Relaxed structures: Fm-3m NaCl(100) on Fm-3m Xe(100)

5 cells of NaCl(100) on 4 of Xe(100), with [031] along [011]; the film is strained by −1.4% and −1.4% in the plane and +0.8% along its normal. The learned potential PET-MAD placed the film on the substrate, for up to three pairs of terminations. DFT then relaxed up to 6 Å on each side of the interface, with the rest of the substrate held and the rest of the film rigid, and the same atoms of each slab alone.

The interface (35 Cl, 35 Na and 24 Xe atoms), relaxed in r2SCAN+rVV10:
94
Lattice="8.6563 0 0 0 8.6563 0 0 0 50.4" pbc="T T F"
Xe 2.141 2.17 7.073
Xe 6.469 2.17 7.073
Xe 2.141 6.498 7.073
Xe 6.469 6.498 7.073
Xe 4.317 4.323 10.232
Xe 8.645 4.323 10.232
Xe 4.317 8.651 10.232
Xe 8.645 8.651 10.232
Xe 2.164 2.164 13.351
Xe 6.492 2.164 13.351
Xe 2.164 6.492 13.351
Xe 6.492 6.492 13.351
Xe 0 0 16.412
Xe 4.328 0 16.412
Xe 0 4.328 16.412
Xe 4.328 4.328 16.412
Xe 2.159 2.163 19.548
Xe 2.157 6.518 19.549
Xe 6.514 6.511 19.548
Xe 6.514 2.155 19.551
Xe 4.345 4.342 22.563
Xe 4.363 0.012 22.723
Xe 0.018 4.335 22.723
Xe 0.035 0.001 22.841
Cl 6.043 0.861 26.42
Cl 0.852 2.587 26.418
Cl 7.768 6.051 26.417
Cl 2.578 7.777 26.416
Na 3.445 1.719 26.52
Na 6.909 3.454 26.519
Cl 4.309 4.319 26.47
Na 1.71 5.184 26.518
Na 5.175 6.919 26.517
Na 8.638 8.647 26.505
Na 6.04 0.859 29.249
Na 0.847 2.587 29.249
Na 7.768 6.052 29.248
Na 2.576 7.78 29.248
Cl 3.442 1.719 29.283
Cl 6.908 3.454 29.283
Na 4.307 4.319 29.264
Cl 1.707 5.185 29.282
Cl 5.173 6.919 29.282
Cl 8.636 8.647 29.275
Cl 6.038 0.858 32.072
Na 3.441 1.724 32.072
Cl 0.845 2.59 32.072
Na 6.904 3.455 32.072
Cl 4.307 4.321 32.072
Na 1.71 5.186 32.072
Cl 7.77 6.052 32.072
Na 5.173 6.918 32.072
Cl 2.576 7.783 32.072
Na 8.635 8.649 32.072
Na 6.038 0.858 34.87
Cl 3.441 1.724 34.87
Na 0.845 2.59 34.87
Cl 6.904 3.455 34.87
Na 4.307 4.321 34.87
Cl 1.71 5.186 34.87
Na 7.77 6.052 34.87
Cl 5.173 6.918 34.87
Na 2.576 7.783 34.87
Cl 8.635 8.649 34.87
Cl 6.038 0.858 37.667
Na 3.441 1.724 37.667
Cl 0.845 2.59 37.667
Na 6.904 3.455 37.667
Cl 4.307 4.321 37.667
Na 1.71 5.186 37.667
Cl 7.77 6.052 37.667
Na 5.173 6.918 37.667
Cl 2.576 7.783 37.667
Na 8.635 8.649 37.667
Na 6.05 0.864 40.481
Cl 3.446 1.725 40.451
Na 0.856 2.595 40.481
Cl 6.908 3.456 40.451
Na 4.319 4.326 40.481
Cl 1.714 5.187 40.451
Na 7.782 6.057 40.481
Cl 5.177 6.918 40.451
Na 2.588 7.789 40.481
Cl 8.639 8.65 40.451
Na 3.447 1.724 43.203
Na 6.91 3.456 43.203
Na 1.716 5.187 43.203
Na 5.178 6.918 43.203
Na 8.641 8.649 43.203
Cl 6.043 0.857 43.315
Cl 0.849 2.589 43.315
Cl 4.312 4.32 43.315
Cl 7.774 6.051 43.315
Cl 2.58 7.782 43.315

The strained slab of Fm-3m NaCl(100) alone (35 Cl and 35 Na atoms), relaxed in r2SCAN+rVV10:
70
Lattice="8.6563 0 0 0 8.6563 0 0 0 30.24" pbc="T T F"
Cl 6.041 0.862 6.679
Cl 0.847 2.593 6.679
Cl 4.308 4.324 6.68
Cl 7.771 6.054 6.678
Cl 2.577 7.787 6.681
Na 8.641 0 6.791
Na 3.446 1.731 6.793
Na 6.904 3.457 6.79
Na 1.714 5.19 6.797
Na 5.175 6.919 6.79
Na 6.038 0.859 9.499
Cl 3.441 1.726 9.535
Na 0.844 2.592 9.499
Cl 6.901 3.458 9.536
Na 4.312 4.326 9.499
Cl 1.71 5.187 9.536
Na 7.777 6.052 9.495
Cl 5.171 6.916 9.536
Na 2.58 7.788 9.498
Cl 8.633 8.65 9.535
Cl 6.034 0.861 12.318
Na 3.437 1.727 12.318
Cl 0.84 2.592 12.318
Na 6.9 3.458 12.318
Cl 4.303 4.324 12.318
Na 1.706 5.189 12.318
Cl 7.765 6.055 12.318
Na 5.168 6.92 12.318
Cl 2.571 7.786 12.318
Na 8.631 8.652 12.318
Na 6.034 0.861 15.116
Cl 3.437 1.727 15.116
Na 0.84 2.592 15.116
Cl 6.9 3.458 15.116
Na 4.303 4.324 15.116
Cl 1.706 5.189 15.116
Na 7.765 6.055 15.116
Cl 5.168 6.92 15.116
Na 2.571 7.786 15.116
Cl 8.631 8.652 15.116
Cl 6.034 0.861 17.913
Na 3.437 1.727 17.913
Cl 0.84 2.592 17.913
Na 6.9 3.458 17.913
Cl 4.303 4.324 17.913
Na 1.706 5.189 17.913
Cl 7.765 6.055 17.913
Na 5.168 6.92 17.913
Cl 2.571 7.786 17.913
Na 8.631 8.652 17.913
Na 6.046 0.866 20.727
Cl 3.441 1.727 20.697
Na 0.852 2.598 20.727
Cl 6.904 3.459 20.697
Na 4.315 4.329 20.727
Cl 1.71 5.19 20.697
Na 7.777 6.06 20.727
Cl 5.173 6.921 20.697
Na 2.583 7.791 20.727
Cl 8.635 8.652 20.697
Na 3.443 1.727 23.45
Na 6.905 3.458 23.45
Na 1.712 5.19 23.45
Na 5.174 6.921 23.45
Na 8.636 8.652 23.45
Cl 6.039 0.86 23.562
Cl 0.845 2.591 23.562
Cl 4.307 4.323 23.562
Cl 7.77 6.054 23.562
Cl 2.576 7.785 23.562
